Relaxed structures: P-3m1 PtS2(0001) on C2/c Li3TaO4(001)

10 cells of PtS2(0001) on 3 of Li3TaO4(001), with [1-100] along [1-10]; the film is strained by +0.8% and −3.1% in the plane and +1.9% along its normal. The learned potential PET-MAD placed the film on the substrate, for up to three pairs of terminations. DFT then relaxed up to 6 Å on each side of the interface, with the rest of the substrate held and the rest of the film rigid, and the same atoms of each slab alone.

The interface (90 Li, 120 O, 50 Pt, 100 S and 30 Ta atoms), relaxed in r2SCAN+rVV10:
390
Lattice="5.9714 0 0 -0.0593 17.914 0 0 0 60.48" pbc="T T F"
O 2.512 0.967 7.845
O 5.022 3.635 7.801
O 2.492 6.938 7.845
O 5.002 9.606 7.801
O 2.472 12.91 7.845
O 4.982 15.578 7.801
Li 0.892 2.075 8.005
Li 0.873 8.047 8.005
Li 0.853 14.018 8.005
Li 0.328 5.115 8.082
Li 3.65 5.215 8.052
Li 0.308 11.086 8.082
Li 3.63 11.186 8.052
Li 0.288 17.058 8.082
Li 3.611 17.158 8.052
O 5.27 0.812 8.21
O 5.251 6.783 8.21
O 5.231 12.755 8.21
Ta 3.943 2.138 8.274
O 2.321 3.66 8.288
Ta 3.923 8.109 8.274
O 2.301 9.632 8.288
Ta 3.903 14.08 8.274
O 2.281 15.603 8.288
Li 2.145 0.743 10.126
O 0.756 5.145 10.144
Li 2.125 6.714 10.126
O 0.736 11.117 10.144
Li 2.105 12.685 10.126
O 0.716 17.088 10.144
Li 5.519 0.715 10.226
O 3.717 2.321 10.156
Ta 2.016 3.764 10.185
Li 5.5 6.687 10.226
O 3.697 8.293 10.156
Ta 1.996 9.735 10.185
Li 5.48 12.658 10.226
O 3.677 14.264 10.156
Ta 1.976 15.707 10.185
O 0.841 2.291 10.28
O 3.627 5.139 10.316
O 0.821 8.263 10.28
O 3.607 11.11 10.316
O 0.801 14.234 10.28
O 3.588 17.081 10.316
Li 5.196 3.753 10.37
Li 5.176 9.725 10.37
Li 5.157 15.696 10.37
O 5.167 0.674 12.223
Li 3.7 2.259 12.222
O 2.339 3.819 12.182
O 5.147 6.645 12.223
Li 3.681 8.23 12.222
O 2.319 9.79 12.182
O 5.128 12.617 12.223
Li 3.661 14.201 12.222
O 2.3 15.762 12.182
O 2.316 0.697 12.338
Li 0.757 1.998 12.269
Ta 3.711 5.429 12.279
O 2.296 6.668 12.338
Li 0.737 7.97 12.269
Ta 3.691 11.4 12.279
O 2.276 12.639 12.338
Li 0.717 13.941 12.269
Ta 3.671 17.371 12.279
O 5.144 3.833 12.378
Li 0.726 5.319 12.387
O 5.124 9.804 12.378
Li 0.706 11.29 12.387
O 5.104 15.775 12.378
Li 0.686 17.262 12.387
O 3.798 5.127 14.242
O 3.778 11.098 14.242
O 3.758 17.07 14.242
Li 2.231 1.005 14.34
O 0.669 2.297 14.285
Ta 5.217 3.532 14.332
Li 2.236 3.648 14.252
Li 2.211 6.976 14.34
O 0.65 8.268 14.285
Ta 5.197 9.503 14.332
Li 2.216 9.62 14.252
Li 2.191 12.948 14.34
O 0.63 14.239 14.285
Ta 5.177 15.474 14.332
Li 2.196 15.591 14.252
Li 5.233 0.734 14.435
O 3.792 2.3 14.388
O 0.639 5.145 14.431
Li 5.213 6.706 14.435
O 3.773 8.271 14.388
O 0.619 11.116 14.431
Li 5.194 12.677 14.435
O 3.753 14.242 14.388
O 0.599 17.088 14.431
O 2.183 0.684 16.341
O 5.298 3.829 16.298
Li 3.733 5.22 16.294
O 2.163 6.656 16.341
O 5.278 9.8 16.298
Li 3.713 11.191 16.294
O 2.143 12.627 16.341
O 5.258 15.771 16.298
Li 3.693 17.163 16.294
Li 3.472 2.25 16.389
O 2.175 3.807 16.444
Ta 0.935 5.227 16.397
Li 3.452 8.221 16.389
O 2.155 9.779 16.444
Ta 0.916 11.199 16.397
Li 3.432 14.193 16.389
O 2.135 15.75 16.444
Ta 0.896 17.17 16.397
O 5.327 0.669 16.487
Li 0.829 2.236 16.477
O 5.307 6.641 16.487
Li 0.809 8.208 16.477
O 5.287 12.612 16.487
Li 0.789 14.179 16.477
Ta 5.021 0.749 18.448
O 3.781 2.169 18.4
Li 5.127 3.74 18.367
O 0.63 5.307 18.358
Ta 5.001 6.72 18.448
O 3.761 8.14 18.4
Li 5.108 9.711 18.367
O 0.61 11.278 18.358
Ta 4.981 12.691 18.448
O 3.742 14.111 18.4
Li 5.088 15.682 18.367
O 0.59 17.249 18.358
O 0.658 2.147 18.546
Li 2.484 3.726 18.455
O 3.774 5.292 18.504
O 0.638 8.119 18.546
Li 2.465 9.697 18.455
O 3.754 11.263 18.504
O 0.619 14.09 18.546
Li 2.445 15.669 18.455
O 3.734 17.235 18.504
Li 2.223 0.756 18.551
Li 2.204 6.727 18.551
Li 2.184 12.699 18.551
O 5.318 0.831 20.413
Li 0.723 5.242 20.409
O 5.298 6.802 20.413
Li 0.703 11.213 20.409
O 5.278 12.774 20.413
Li 0.683 17.184 20.409
Ta 0.74 2.444 20.512
O 2.164 3.676 20.456
Li 3.725 4.971 20.505
Ta 0.72 8.416 20.512
O 2.144 9.648 20.456
Li 3.705 10.942 20.505
Ta 0.7 14.387 20.512
O 2.124 15.619 20.456
Li 3.686 16.914 20.505
O 2.158 0.849 20.602
Li 3.72 2.328 20.593
O 5.287 3.679 20.559
O 2.139 6.82 20.602
Li 3.701 8.299 20.593
O 5.267 9.651 20.559
O 2.119 12.792 20.602
Li 3.681 14.271 20.593
O 5.247 15.622 20.559
Li 5.234 0.651 22.457
O 0.819 2.138 22.469
O 3.638 5.281 22.509
Li 5.207 6.63 22.454
O 0.791 8.11 22.467
O 3.618 11.26 22.512
Li 5.189 12.61 22.466
O 0.776 14.087 22.473
O 3.604 17.223 22.517
Ta 2.246 0.544 22.564
Li 2.243 3.713 22.625
Li 5.192 3.971 22.566
O 0.79 5.288 22.608
Ta 2.215 6.514 22.557
Li 2.208 9.692 22.628
Li 5.171 9.96 22.571
O 0.772 11.27 22.623
Ta 2.2 12.495 22.568
Li 2.196 15.656 22.649
Li 5.156 15.908 22.585
O 0.759 17.233 22.627
O 3.634 2.154 22.669
O 3.596 8.135 22.657
O 3.588 14.107 22.684
O 2.335 0.845 24.532
Li 0.775 2.227 24.54
O 2.301 6.812 24.516
O 2.292 12.78 24.54
Ta 3.957 2.201 24.65
O 5.138 3.667 24.559
Li 0.446 5.245 24.595
Li 0.734 8.177 24.563
Ta 3.922 8.181 24.629
O 5.093 9.652 24.568
Li 0.429 11.213 24.624
Li 0.737 14.168 24.587
O 5.095 15.614 24.594
Li 0.441 17.176 24.631
O 5.209 0.817 24.71
O 2.267 3.665 24.676
Li 3.827 5.228 24.7
O 5.162 6.787 24.658
O 2.231 9.641 24.685
Li 3.773 11.201 24.749
O 5.152 12.761 24.717
Ta 3.903 14.152 24.669
O 2.227 15.605 24.728
Li 3.768 17.166 24.753
O 3.575 8.258 26.539
O 3.628 2.331 26.557
Ta 2.089 3.868 26.551
O 0.756 5.19 26.584
Li 2.182 6.733 26.587
Ta 2.024 9.76 26.567
O 3.592 14.255 26.584
Ta 2.052 15.775 26.628
Li 2.273 0.772 26.692
Li 5.165 3.845 26.748
Li 5.46 6.727 26.72
O 0.714 11.11 26.659
Li 2.227 12.665 26.711
Li 5.538 12.745 26.75
Li 5.117 15.802 26.739
O 0.731 17.114 26.672
Li 5.553 0.782 26.754
O 3.567 5.061 26.814
O 0.802 8.284 26.79
Li 5.1 9.814 26.755
O 0.9 2.394 26.911
O 3.475 10.974 26.884
O 0.86 14.279 26.9
O 3.517 16.998 26.85
S 5.158 6.812 29.448
S 2.174 1.412 29.509
S 5.133 3.223 29.499
S 2.124 4.968 29.479
S 2.15 8.676 29.466
S 5.119 10.399 29.499
S 2.133 12.199 29.512
S 5.098 13.967 29.491
S 2.132 15.772 29.498
S 5.096 17.579 29.492
Pt 0.133 5.019 30.737
Pt 3.125 6.815 30.671
Pt 0.135 8.613 30.722
Pt 0.105 15.77 30.73
Pt 0.154 1.437 30.756
Pt 3.127 3.224 30.757
Pt 3.115 10.409 30.763
Pt 0.118 12.194 30.756
Pt 3.101 13.979 30.758
Pt 3.093 17.563 30.759
S 1.126 6.816 31.949
S 4.086 8.58 31.95
S 4.109 1.439 32.001
S 1.104 3.241 32.002
S 4.072 5.052 31.959
S 1.087 10.397 31.994
S 4.073 12.207 32.009
S 1.071 13.99 31.995
S 4.084 15.768 31.997
S 1.067 17.557 31.99
S 2.032 1.451 34.726
S 5.012 3.242 34.726
S 2.02 5.033 34.726
S 5 6.825 34.726
S 2.008 8.616 34.726
S 4.988 10.408 34.726
S 1.997 12.199 34.726
S 4.976 13.99 34.726
S 1.985 15.782 34.726
S 4.964 17.573 34.726
Pt 0.019 1.454 35.977
Pt 2.999 3.245 35.977
Pt 0.007 5.037 35.977
Pt 2.987 6.828 35.977
Pt -0.005 8.62 35.977
Pt 2.975 10.411 35.977
Pt -0.017 12.202 35.977
Pt 2.963 13.994 35.977
Pt -0.029 15.785 35.977
Pt 2.951 17.577 35.977
S 3.978 1.456 37.228
S 0.986 3.248 37.228
S 3.966 5.039 37.228
S 0.974 6.83 37.228
S 3.954 8.622 37.228
S 0.963 10.413 37.228
S 3.942 12.205 37.228
S 0.951 13.996 37.228
S 3.93 15.788 37.228
S 0.939 17.579 37.228
S 2.032 1.451 39.916
S 5.012 3.242 39.916
S 2.02 5.033 39.916
S 5 6.825 39.916
S 2.008 8.616 39.916
S 4.988 10.408 39.916
S 1.997 12.199 39.916
S 4.976 13.99 39.916
S 1.985 15.782 39.916
S 4.964 17.573 39.916
Pt 0.019 1.454 41.168
Pt 2.999 3.245 41.168
Pt 0.007 5.037 41.168
Pt 2.987 6.828 41.168
Pt -0.005 8.62 41.168
Pt 2.975 10.411 41.168
Pt -0.017 12.202 41.168
Pt 2.963 13.994 41.168
Pt -0.029 15.785 41.168
Pt 2.951 17.577 41.168
S 3.978 1.456 42.419
S 0.986 3.248 42.419
S 3.966 5.039 42.419
S 0.974 6.83 42.419
S 3.954 8.622 42.419
S 0.963 10.413 42.419
S 3.942 12.205 42.419
S 0.951 13.996 42.419
S 3.93 15.788 42.419
S 0.939 17.579 42.419
S 2.032 1.451 45.107
S 5.012 3.242 45.107
S 2.02 5.033 45.107
S 5 6.825 45.107
S 2.008 8.616 45.107
S 4.988 10.408 45.107
S 1.997 12.199 45.107
S 4.976 13.99 45.107
S 1.985 15.782 45.107
S 4.964 17.573 45.107
Pt 0.019 1.454 46.358
Pt 2.999 3.245 46.358
Pt 0.007 5.037 46.358
Pt 2.987 6.828 46.358
Pt -0.005 8.62 46.358
Pt 2.975 10.411 46.358
Pt -0.017 12.202 46.358
Pt 2.963 13.994 46.358
Pt -0.029 15.785 46.358
Pt 2.951 17.577 46.358
S 3.978 1.456 47.609
S 0.986 3.248 47.609
S 3.966 5.039 47.609
S 0.974 6.83 47.609
S 3.954 8.622 47.609
S 0.963 10.413 47.609
S 3.942 12.205 47.609
S 0.951 13.996 47.609
S 3.93 15.788 47.609
S 0.939 17.579 47.609
S 1.928 1.45 50.277
S 4.908 3.242 50.277
S 1.916 5.033 50.277
S 4.896 6.825 50.277
S 1.905 8.616 50.277
S 4.884 10.407 50.277
S 1.893 12.199 50.277
S 4.873 13.99 50.277
S 1.881 15.782 50.277
S 4.861 17.573 50.277
Pt 5.883 1.451 51.516
Pt 2.891 3.242 51.516
Pt 5.871 5.034 51.516
Pt 2.879 6.825 51.516
Pt 5.859 8.617 51.516
Pt 2.867 10.408 51.516
Pt 5.847 12.199 51.516
Pt 2.856 13.991 51.516
Pt 5.835 15.782 51.516
Pt 2.844 17.573 51.516
S 3.867 1.454 52.776
S 0.875 3.246 52.776
S 3.855 5.037 52.776
S 0.863 6.829 52.776
S 3.843 8.62 52.776
S 0.851 10.411 52.776
S 3.831 12.203 52.776
S 0.84 13.994 52.776
S 3.819 15.786 52.776
S 0.828 17.577 52.776

The strained slab of P-3m1 PtS2(0001) alone (50 Pt and 100 S atoms), relaxed in r2SCAN+rVV10:
150
Lattice="5.9714 0 0 -0.0593 17.914 0 0 0 38.4" pbc="T T F"
S 2.163 1.439 7.592
S 5.143 3.231 7.592
S 2.152 5.022 7.592
S 5.132 6.813 7.591
S 2.14 8.605 7.592
S 5.118 10.395 7.593
S 2.127 12.188 7.593
S 5.106 13.978 7.593
S 2.115 15.771 7.591
S 5.095 17.562 7.591
Pt 0.146 1.441 8.851
Pt 3.126 3.232 8.852
Pt 0.135 5.024 8.852
Pt 3.116 6.815 8.852
Pt 0.124 8.606 8.852
Pt 3.102 10.398 8.853
Pt 0.11 12.188 8.853
Pt 3.09 13.981 8.852
Pt 0.099 15.772 8.852
Pt 3.079 17.563 8.852
S 4.1 1.444 10.09
S 1.109 3.235 10.09
S 4.089 5.027 10.091
S 1.099 6.818 10.089
S 4.077 8.609 10.091
S 1.085 10.401 10.091
S 4.064 12.192 10.092
S 1.073 13.984 10.091
S 4.053 15.775 10.091
S 1.061 17.567 10.091
S 2.052 1.452 12.758
S 5.031 3.243 12.758
S 2.04 5.035 12.758
S 5.019 6.826 12.758
S 2.028 8.618 12.758
S 5.008 10.409 12.758
S 2.016 12.2 12.758
S 4.996 13.992 12.758
S 2.004 15.783 12.758
S 4.984 17.575 12.758
Pt 0.038 1.456 14.01
Pt 3.018 3.247 14.01
Pt 0.027 5.038 14.01
Pt 3.006 6.83 14.01
Pt 0.015 8.621 14.01
Pt 2.994 10.413 14.01
Pt 0.003 12.204 14.01
Pt 2.983 13.995 14.01
Pt -0.009 15.787 14.01
Pt 2.971 17.578 14.01
S 3.997 1.458 15.261
S 1.006 3.249 15.261
S 3.986 5.041 15.261
S 0.994 6.832 15.261
S 3.974 8.623 15.261
S 0.982 10.415 15.261
S 3.962 12.206 15.261
S 0.97 13.998 15.261
S 3.95 15.789 15.261
S 0.958 17.581 15.261
S 2.052 1.452 17.949
S 5.031 3.243 17.949
S 2.04 5.035 17.949
S 5.019 6.826 17.949
S 2.028 8.618 17.949
S 5.008 10.409 17.949
S 2.016 12.2 17.949
S 4.996 13.992 17.949
S 2.004 15.783 17.949
S 4.984 17.575 17.949
Pt 0.038 1.456 19.2
Pt 3.018 3.247 19.2
Pt 0.027 5.038 19.2
Pt 3.006 6.83 19.2
Pt 0.015 8.621 19.2
Pt 2.994 10.413 19.2
Pt 0.003 12.204 19.2
Pt 2.983 13.995 19.2
Pt -0.009 15.787 19.2
Pt 2.971 17.578 19.2
S 3.997 1.458 20.451
S 1.006 3.249 20.451
S 3.986 5.041 20.451
S 0.994 6.832 20.451
S 3.974 8.623 20.451
S 0.982 10.415 20.451
S 3.962 12.206 20.451
S 0.97 13.998 20.451
S 3.95 15.789 20.451
S 0.958 17.581 20.451
S 2.052 1.452 23.14
S 5.031 3.243 23.14
S 2.04 5.035 23.14
S 5.019 6.826 23.14
S 2.028 8.618 23.14
S 5.008 10.409 23.14
S 2.016 12.2 23.14
S 4.996 13.992 23.14
S 2.004 15.783 23.14
S 4.984 17.575 23.14
Pt 0.038 1.456 24.391
Pt 3.018 3.247 24.391
Pt 0.027 5.038 24.391
Pt 3.006 6.83 24.391
Pt 0.015 8.621 24.391
Pt 2.994 10.413 24.391
Pt 0.003 12.204 24.391
Pt 2.983 13.995 24.391
Pt -0.009 15.787 24.391
Pt 2.971 17.578 24.391
S 3.997 1.458 25.642
S 1.006 3.249 25.642
S 3.986 5.041 25.642
S 0.994 6.832 25.642
S 3.974 8.623 25.642
S 0.982 10.415 25.642
S 3.962 12.206 25.642
S 0.97 13.998 25.642
S 3.95 15.789 25.642
S 0.958 17.581 25.642
S 1.948 1.452 28.309
S 4.928 3.243 28.309
S 1.936 5.035 28.309
S 4.916 6.826 28.309
S 1.924 8.617 28.309
S 4.904 10.409 28.309
S 1.912 12.2 28.309
S 4.892 13.992 28.309
S 1.9 15.783 28.309
S 4.88 17.575 28.309
Pt 5.902 1.452 29.548
Pt 2.911 3.244 29.548
Pt 5.89 5.035 29.548
Pt 2.899 6.827 29.548
Pt 5.878 8.618 29.548
Pt 2.887 10.409 29.548
Pt 5.867 12.201 29.548
Pt 2.875 13.992 29.548
Pt 5.855 15.784 29.548
Pt 2.863 17.575 29.548
S 3.886 1.456 30.809
S 0.895 3.247 30.809
S 3.874 5.039 30.809
S 0.883 6.83 30.809
S 3.863 8.621 30.809
S 0.871 10.413 30.809
S 3.851 12.204 30.809
S 0.859 13.996 30.809
S 3.839 15.787 30.809
S 0.847 17.578 30.809

The interface (90 Li, 120 O, 50 Pt, 100 S and 30 Ta atoms), relaxed in r2SCAN+rVV10:
390
Lattice="5.9714 0 0 -0.0593 17.914 0 0 0 60.48" pbc="T T F"
O 3.631 5.465 7.783
O 3.611 11.436 7.783
O 3.591 17.407 7.783
O 0.967 1.978 7.858
O 0.948 7.949 7.858
O 0.928 13.92 7.858
Li 5.227 0.831 7.989
Li 5.207 6.803 7.989
Li 5.188 12.774 7.989
Li 2.076 3.593 8.078
Li 5.08 4.143 8.089
Li 2.057 9.565 8.078
Li 5.06 10.114 8.089
Li 2.037 15.536 8.078
Li 5.04 16.085 8.089
O 0.797 5.197 8.222
O 0.778 11.169 8.222
O 0.758 17.14 8.222
Ta 2.146 0.547 8.279
O 3.642 2.212 8.299
Ta 2.126 6.519 8.279
O 3.622 8.183 8.299
Ta 2.106 12.49 8.279
O 3.602 14.155 8.299
Li 0.748 2.277 10.111
Li 0.728 8.248 10.111
Li 0.708 14.22 10.111
O 2.333 0.769 10.162
Ta 3.948 2.307 10.195
O 5.16 3.726 10.158
Li 0.451 5.229 10.233
O 2.314 6.741 10.162
Ta 3.928 8.278 10.195
O 5.14 9.697 10.158
Li 0.431 11.2 10.233
O 2.294 12.712 10.162
Ta 3.909 14.249 10.195
O 5.12 15.669 10.158
Li 0.412 17.172 10.233
O 5.179 0.869 10.279
O 2.318 3.642 10.327
O 5.159 6.841 10.279
O 2.298 9.614 10.327
O 5.139 12.812 10.279
O 2.278 15.585 10.327
Li 3.829 5.285 10.405
Li 3.81 11.256 10.405
Li 3.79 17.227 10.405
Li 2.15 0.758 12.231
O 3.622 2.334 12.191
O 0.794 5.15 12.235
Li 2.13 6.729 12.231
O 3.602 8.306 12.191
O 0.774 11.122 12.235
Li 2.11 12.7 12.231
O 3.582 14.277 12.191
O 0.754 17.093 12.235
Li 5.468 0.767 12.283
Ta 2.029 3.725 12.288
Li 5.449 6.738 12.283
Ta 2.009 9.696 12.288
Li 5.429 12.709 12.283
Ta 1.989 15.668 12.288
O 0.797 2.309 12.353
Li 5.204 3.742 12.401
O 3.643 5.137 12.392
O 0.777 8.28 12.353
Li 5.184 9.714 12.401
O 3.623 11.109 12.392
O 0.757 14.251 12.353
Li 5.164 15.685 12.401
O 3.603 17.08 12.392
Li 3.721 2.259 14.248
Li 3.701 8.23 14.248
Li 3.681 14.201 14.248
O 5.162 0.693 14.296
Li 0.752 1.988 14.344
O 2.324 3.819 14.253
O 5.142 6.665 14.296
Li 0.732 7.959 14.344
O 2.305 9.79 14.253
O 5.122 12.636 14.296
Li 0.712 13.93 14.344
O 2.285 15.762 14.253
O 2.313 0.696 14.399
O 5.136 3.837 14.442
Li 0.727 5.316 14.432
Ta 3.718 5.432 14.352
O 2.294 6.667 14.399
O 5.117 9.809 14.442
Li 0.707 11.287 14.432
Ta 3.698 11.404 14.352
O 2.274 12.639 14.399
O 5.097 15.78 14.442
Li 0.688 17.259 14.432
Ta 3.678 17.375 14.352
Li 2.236 3.648 16.322
O 3.798 5.127 16.313
Li 2.216 9.62 16.322
O 3.778 11.098 16.313
Li 2.196 15.591 16.322
O 3.758 17.07 16.313
Li 2.231 1.005 16.41
O 0.669 2.297 16.355
Ta 5.217 3.532 16.402
Li 2.211 6.976 16.41
O 0.65 8.268 16.355
Ta 5.197 9.503 16.402
Li 2.191 12.948 16.41
O 0.63 14.239 16.355
Ta 5.177 15.474 16.402
Li 5.233 0.734 16.506
O 3.792 2.3 16.459
O 0.639 5.145 16.501
Li 5.213 6.706 16.506
O 3.773 8.271 16.459
O 0.619 11.116 16.501
Li 5.194 12.677 16.506
O 3.753 14.242 16.459
O 0.599 17.088 16.501
O 2.183 0.684 18.411
O 5.298 3.829 18.368
Li 3.733 5.22 18.364
O 2.163 6.656 18.411
O 5.278 9.8 18.368
Li 3.713 11.191 18.364
O 2.143 12.627 18.411
O 5.258 15.771 18.368
Li 3.693 17.163 18.364
Li 0.829 2.236 18.547
Li 3.472 2.25 18.459
O 2.175 3.807 18.514
Ta 0.935 5.227 18.467
Li 0.809 8.208 18.547
Li 3.452 8.221 18.459
O 2.155 9.779 18.514
Ta 0.916 11.199 18.467
Li 0.789 14.179 18.547
Li 3.432 14.193 18.459
O 2.135 15.75 18.514
Ta 0.896 17.17 18.467
O 5.327 0.669 18.557
O 5.307 6.641 18.557
O 5.287 12.612 18.557
Li 5.127 3.74 20.438
O 0.63 5.307 20.428
Li 5.108 9.711 20.438
O 0.61 11.278 20.428
Li 5.088 15.682 20.438
O 0.59 17.249 20.428
Ta 5.021 0.749 20.518
O 3.781 2.169 20.471
Li 2.484 3.726 20.526
Ta 5.001 6.72 20.518
O 3.761 8.14 20.471
Li 2.465 9.697 20.526
Ta 4.981 12.691 20.518
O 3.742 14.111 20.471
Li 2.445 15.669 20.526
Li 2.223 0.756 20.621
O 0.658 2.147 20.617
O 3.774 5.292 20.574
Li 2.204 6.727 20.621
O 0.638 8.119 20.617
O 3.754 11.263 20.574
Li 2.184 12.699 20.621
O 0.619 14.09 20.617
O 3.734 17.235 20.574
O 5.322 0.833 22.479
O 2.16 3.687 22.523
Li 0.717 5.245 22.481
O 5.292 6.801 22.485
O 2.134 9.649 22.533
Li 0.692 11.205 22.472
O 5.271 12.769 22.482
O 2.122 15.613 22.523
Li 0.678 17.181 22.466
Li 3.727 2.331 22.634
Ta 0.748 2.45 22.578
O 5.294 3.682 22.635
Li 3.71 4.994 22.594
Ta 0.72 8.412 22.588
O 5.266 9.645 22.64
Li 3.684 10.958 22.592
Li 3.68 14.26 22.639
Ta 0.704 14.382 22.578
O 5.251 15.615 22.622
Li 3.681 16.919 22.575
O 2.163 0.862 22.664
O 2.131 6.827 22.7
Li 3.698 8.291 22.657
O 2.106 12.787 22.689
O 0.848 2.144 24.541
Li 5.138 12.609 24.547
O 0.778 14.085 24.543
Ta 2.2 0.523 24.633
Li 5.22 0.661 24.569
Li 5.204 4.015 24.638
O 3.606 5.282 24.607
Li 5.163 6.653 24.591
O 0.796 8.12 24.557
Li 5.161 9.964 24.648
O 3.581 11.256 24.601
Li 5.175 15.961 24.607
O 3.588 17.225 24.555
O 3.703 2.175 24.695
O 0.756 5.279 24.729
Ta 2.167 6.502 24.682
O 3.659 8.137 24.746
O 0.72 11.246 24.73
Ta 2.131 12.466 24.67
O 3.645 14.105 24.698
Li 2.14 15.666 24.727
O 0.739 17.21 24.668
Li 2.198 3.717 24.773
Li 2.175 9.684 24.773
O 2.337 0.805 26.55
Ta 3.904 2.295 26.577
O 2.262 6.809 26.598
O 2.253 12.798 26.578
Ta 3.814 14.317 26.576
O 5.134 15.649 26.602
Li 0.829 2.328 26.688
O 5.199 3.656 26.67
Li 0.767 8.333 26.672
Ta 3.826 8.306 26.651
O 5.134 9.656 26.695
Li 0.743 14.291 26.68
Li 0.448 17.183 26.733
Li 3.706 17.172 26.681
O 5.125 0.818 26.803
Li 3.686 5.182 26.797
Li 0.383 5.303 26.768
Li 0.379 11.244 26.773
Li 3.649 11.209 26.793
O 2.335 15.517 26.822
O 2.447 3.502 26.895
O 5.014 6.807 26.919
O 2.362 9.531 26.87
O 4.993 12.84 26.942
S 3.774 1.148 29.483
S 0.79 2.874 29.513
S 3.768 4.674 29.534
S 0.786 6.439 29.51
S 3.741 8.25 29.517
S 0.768 10.051 29.511
S 3.736 11.797 29.531
S 0.766 13.608 29.512
S 3.763 15.351 29.493
S 0.718 17.201 29.463
Pt 5.788 1.082 30.738
Pt 5.769 8.24 30.748
Pt 2.75 17.198 30.686
Pt 2.795 2.878 30.779
Pt 5.781 4.662 30.777
Pt 2.785 6.448 30.776
Pt 2.769 10.032 30.781
Pt 5.757 11.82 30.773
Pt 2.771 13.607 30.773
Pt 5.754 15.401 30.75
S 1.837 1.044 31.964
S 4.823 2.86 32.013
S 1.826 4.67 32.026
S 4.814 6.456 32.013
S 1.79 8.232 32.016
S 4.798 10.022 32.01
S 1.8 11.82 32.02
S 4.796 13.621 32.018
S 1.813 15.43 31.973
S 4.749 17.194 31.964
S 3.914 1.068 34.743
S 0.922 2.859 34.743
S 3.902 4.65 34.743
S 0.91 6.442 34.743
S 3.89 8.233 34.743
S 0.898 10.025 34.743
S 3.878 11.816 34.743
S 0.886 13.607 34.743
S 3.866 15.399 34.743
S 0.875 17.19 34.743
Pt 5.927 1.064 35.995
Pt 2.935 2.856 35.995
Pt 5.915 4.647 35.995
Pt 2.923 6.438 35.995
Pt 5.903 8.23 35.995
Pt 2.911 10.021 35.995
Pt 5.891 11.812 35.995
Pt 2.899 13.604 35.995
Pt 5.879 15.395 35.995
Pt 2.888 17.187 35.995
S 1.968 1.062 37.246
S 4.948 2.853 37.246
S 1.956 4.645 37.246
S 4.936 6.436 37.246
S 1.944 8.227 37.246
S 4.924 10.019 37.246
S 1.932 11.81 37.246
S 4.912 13.602 37.246
S 1.92 15.393 37.246
S 4.9 17.184 37.246
S 3.914 1.068 39.934
S 0.922 2.859 39.934
S 3.902 4.65 39.934
S 0.91 6.442 39.934
S 3.89 8.233 39.934
S 0.898 10.025 39.934
S 3.878 11.816 39.934
S 0.886 13.607 39.934
S 3.866 15.399 39.934
S 0.875 17.19 39.934
Pt 5.927 1.064 41.185
Pt 2.935 2.856 41.185
Pt 5.915 4.647 41.185
Pt 2.923 6.438 41.185
Pt 5.903 8.23 41.185
Pt 2.911 10.021 41.185
Pt 5.891 11.812 41.185
Pt 2.899 13.604 41.185
Pt 5.879 15.395 41.185
Pt 2.888 17.187 41.185
S 1.968 1.062 42.436
S 4.948 2.853 42.436
S 1.956 4.645 42.436
S 4.936 6.436 42.436
S 1.944 8.227 42.436
S 4.924 10.019 42.436
S 1.932 11.81 42.436
S 4.912 13.602 42.436
S 1.92 15.393 42.436
S 4.9 17.184 42.436
S 3.914 1.068 45.124
S 0.922 2.859 45.124
S 3.902 4.65 45.124
S 0.91 6.442 45.124
S 3.89 8.233 45.124
S 0.898 10.025 45.124
S 3.878 11.816 45.124
S 0.886 13.607 45.124
S 3.866 15.399 45.124
S 0.875 17.19 45.124
Pt 5.927 1.064 46.376
Pt 2.935 2.856 46.376
Pt 5.915 4.647 46.376
Pt 2.923 6.438 46.376
Pt 5.903 8.23 46.376
Pt 2.911 10.021 46.376
Pt 5.891 11.812 46.376
Pt 2.899 13.604 46.376
Pt 5.879 15.395 46.376
Pt 2.888 17.187 46.376
S 1.968 1.062 47.627
S 4.948 2.853 47.627
S 1.956 4.645 47.627
S 4.936 6.436 47.627
S 1.944 8.227 47.627
S 4.924 10.019 47.627
S 1.932 11.81 47.627
S 4.912 13.602 47.627
S 1.92 15.393 47.627
S 4.9 17.184 47.627
S 4.017 1.068 50.294
S 1.026 2.859 50.294
S 4.005 4.651 50.294
S 1.014 6.442 50.294
S 3.994 8.233 50.294
S 1.002 10.025 50.294
S 3.982 11.816 50.294
S 0.99 13.608 50.294
S 3.97 15.399 50.294
S 0.978 17.19 50.294
Pt 0.063 1.067 51.533
Pt 3.043 2.859 51.533
Pt 0.051 4.65 51.533
Pt 3.031 6.441 51.533
Pt 0.039 8.233 51.533
Pt 3.019 10.024 51.533
Pt 0.027 11.816 51.533
Pt 3.007 13.607 51.533
Pt 0.015 15.398 51.533
Pt 2.995 17.19 51.533
S 2.079 1.064 52.794
S 5.059 2.855 52.794
S 2.067 4.647 52.794
S 5.047 6.438 52.794
S 2.055 8.229 52.794
S 5.035 10.021 52.794
S 2.043 11.812 52.794
S 5.023 13.604 52.794
S 2.031 15.395 52.794
S 5.011 17.186 52.794
